Relaxed structures: NiAl(110) on VN(001) (rock salt structure)

The metal film is strained to fit the substrate, and the learned potential PET-MAD placed it. DFT then relaxed the substrate's upper half and the film's two nearest planes, with the rest of the film rigid.

The substrate's slab alone (44 N and 44 V atoms), relaxed in r2SCAN+rVV10:
88
Lattice="2.894 8.682 0 -8.682 5.788 0 0 0 25.7956" pbc="T T F"
N -2.883 2.893 5.5
N 0.011 2.893 5.5
N -8.671 5.787 5.5
N -5.777 5.787 5.5
N -2.883 5.787 5.5
N 0.011 5.787 5.5
N -5.777 8.681 5.5
N -2.883 8.681 5.5
N 0.011 8.681 5.5
N -5.777 11.575 5.5
N -2.883 11.575 5.5
V -1.433 1.445 5.735
V -4.327 4.339 5.735
V -1.433 4.339 5.735
V -7.221 7.233 5.735
V -4.327 7.233 5.735
V -1.433 7.233 5.735
V 1.461 7.233 5.735
V -7.221 10.127 5.735
V -4.327 10.127 5.735
V -1.433 10.127 5.735
V -4.327 13.021 5.735
V 0 0 7.63
N -1.447 1.447 7.63
V -2.894 2.894 7.63
V 0 2.894 7.63
N -4.341 4.341 7.63
N -1.447 4.341 7.63
N 1.447 4.341 7.63
V -5.788 5.788 7.63
V -2.894 5.788 7.63
V 0 5.788 7.63
N -7.235 7.235 7.63
N -4.341 7.235 7.63
N -1.447 7.235 7.63
N 1.447 7.235 7.63
V -5.788 8.682 7.63
V -2.894 8.682 7.63
V 0 8.682 7.63
N -4.341 10.129 7.63
N -1.447 10.129 7.63
V -5.788 11.576 7.63
V -2.894 11.576 7.63
N -4.341 13.023 7.63
N 0.004 0.018 9.713
N 0.035 2.821 9.69
N -2.938 2.92 9.709
N -5.871 5.704 9.678
N -2.804 5.811 9.7
N -0.023 5.833 9.705
N -5.773 8.679 9.723
N -2.985 8.666 9.694
N 0.1 8.686 9.695
N -5.837 11.466 9.676
N -2.851 11.585 9.715
V -1.465 1.531 9.826
V -1.371 4.29 9.803
V 1.339 4.303 9.804
V -4.326 4.48 9.778
V -4.397 7.11 9.809
V -7.15 7.196 9.813
V 1.55 7.189 9.788
V -1.437 7.399 9.793
V -1.443 10.017 9.804
V -4.311 10.188 9.809
V -4.45 12.915 9.822
V -2.814 2.882 11.62
V -0.062 2.91 11.626
V 0.002 5.698 11.618
V -2.943 5.842 11.613
V -5.753 5.855 11.612
V -5.758 8.647 11.634
V -2.849 8.731 11.617
V -0.052 8.733 11.618
V -5.73 11.633 11.611
V -2.949 11.59 11.624
V -5.739 14.42 11.634
N -4.329 4.356 11.812
N -1.428 7.249 11.839
N 1.446 7.219 11.829
N -7.221 10.115 11.838
N -1.427 1.405 11.889
N -1.472 4.362 11.898
N -7.238 7.255 11.875
N -4.315 7.267 11.904
N -4.344 10.133 11.884
N -1.446 10.183 11.883
N -4.3 13.049 11.909

The substrate's slab alone (44 N and 44 V atoms), relaxed in r2SCAN+rVV10:
88
Lattice="2.894 8.682 0 -8.682 5.788 0 0 0 25.7956" pbc="T T F"
N -2.883 2.893 5.5
N 0.011 2.893 5.5
N -8.671 5.787 5.5
N -5.777 5.787 5.5
N -2.883 5.787 5.5
N 0.011 5.787 5.5
N -5.777 8.681 5.5
N -2.883 8.681 5.5
N 0.011 8.681 5.5
N -5.777 11.575 5.5
N -2.883 11.575 5.5
V -1.433 1.445 5.735
V -4.327 4.339 5.735
V -1.433 4.339 5.735
V -7.221 7.233 5.735
V -4.327 7.233 5.735
V -1.433 7.233 5.735
V 1.461 7.233 5.735
V -7.221 10.127 5.735
V -4.327 10.127 5.735
V -1.433 10.127 5.735
V -4.327 13.021 5.735
V 0 0 7.63
N -1.447 1.447 7.63
V -2.894 2.894 7.63
V 0 2.894 7.63
N -4.341 4.341 7.63
N -1.447 4.341 7.63
N 1.447 4.341 7.63
V -5.788 5.788 7.63
V -2.894 5.788 7.63
V 0 5.788 7.63
N -7.235 7.235 7.63
N -4.341 7.235 7.63
N -1.447 7.235 7.63
N 1.447 7.235 7.63
V -5.788 8.682 7.63
V -2.894 8.682 7.63
V 0 8.682 7.63
N -4.341 10.129 7.63
N -1.447 10.129 7.63
V -5.788 11.576 7.63
V -2.894 11.576 7.63
N -4.341 13.023 7.63
N -2.871 2.893 9.705
N 0.023 2.893 9.705
N -8.659 5.788 9.705
N -5.765 5.787 9.705
N -2.871 5.788 9.705
N 0.022 5.789 9.705
N -5.766 8.682 9.705
N -2.873 8.683 9.705
N 0.021 8.683 9.705
N -5.767 11.577 9.705
N -2.872 11.576 9.705
V -1.419 1.446 9.799
V -4.313 4.34 9.799
V -1.42 4.34 9.799
V -7.207 7.234 9.799
V -4.314 7.235 9.8
V -1.421 7.237 9.799
V 1.472 7.237 9.799
V -7.209 10.13 9.8
V -4.316 10.131 9.799
V -1.421 10.13 9.799
V -4.314 13.023 9.799
V -2.907 2.891 11.625
V -0.013 2.893 11.625
V -5.801 5.786 11.625
V -2.906 5.787 11.625
V -0.011 5.784 11.625
V -5.8 8.679 11.625
V -2.905 8.678 11.625
V -0.012 8.68 11.625
V 2.882 8.679 11.625
V -5.8 11.573 11.625
V -2.905 11.573 11.625
N -1.45 1.444 11.871
N -4.344 4.338 11.871
N -1.45 4.338 11.871
N 1.444 4.338 11.872
N -7.238 7.232 11.871
N -4.344 7.232 11.872
N -1.45 7.232 11.871
N 1.444 7.232 11.871
N -4.344 10.126 11.871
N -1.45 10.126 11.871
N -4.344 13.02 11.871

The strained film alone (32 Al and 32 Ni atoms), relaxed in r2SCAN+rVV10:
64
Lattice="2.894 8.682 0 -8.682 5.788 0 0 0 25.7956" pbc="T T F"
Al -2.373 4.206 14.018
Al -6.713 7.1 14.018
Al -2.734 7.1 14.018
Al 1.245 7.1 14.018
Al -7.075 9.994 14.018
Al -3.096 9.994 14.018
Al 0.883 9.994 14.018
Al -3.458 12.888 14.018
Ni -0.202 2.759 14.26
Ni -4.543 5.652 14.26
Ni -0.563 5.652 14.26
Ni -4.904 8.546 14.26
Ni -0.925 8.547 14.26
Ni -5.266 11.44 14.26
Ni -1.287 11.441 14.26
Ni -5.628 14.335 14.26
Al -0.022 1.312 16.134
Al -4.363 4.206 16.134
Al -0.383 4.206 16.134
Al -4.724 7.1 16.134
Al -0.745 7.1 16.134
Al -5.086 9.994 16.134
Al -1.107 9.994 16.134
Al -5.448 12.888 16.134
Ni -2.192 2.759 16.156
Ni -6.533 5.653 16.156
Ni -2.554 5.653 16.156
Ni 1.425 5.653 16.156
Ni -6.895 8.547 16.156
Ni -2.916 8.547 16.156
Ni 1.064 8.547 16.156
Ni -3.278 11.441 16.156
Ni -0.203 2.759 18.137
Al -2.374 4.206 18.137
Ni -4.544 5.653 18.137
Ni -0.565 5.653 18.137
Al -6.715 7.1 18.137
Al -2.736 7.1 18.137
Al 1.243 7.1 18.137
Ni -4.906 8.547 18.137
Ni -0.927 8.547 18.137
Al -7.077 9.994 18.137
Al -3.098 9.994 18.137
Al 0.882 9.994 18.137
Ni -5.268 11.441 18.137
Ni -1.289 11.441 18.137
Al -3.459 12.888 18.137
Ni -5.63 14.335 18.137
Al -0.023 1.312 20.157
Ni -2.193 2.759 20.157
Al -4.364 4.206 20.157
Al -0.384 4.206 20.157
Ni -6.534 5.653 20.157
Ni -2.555 5.653 20.157
Ni 1.424 5.653 20.157
Al -4.725 7.1 20.157
Al -0.746 7.1 20.157
Ni -6.896 8.547 20.157
Ni -2.917 8.547 20.157
Ni 1.063 8.547 20.157
Al -5.087 9.994 20.157
Al -1.108 9.994 20.157
Ni -3.278 11.441 20.157
Al -5.449 12.888 20.157
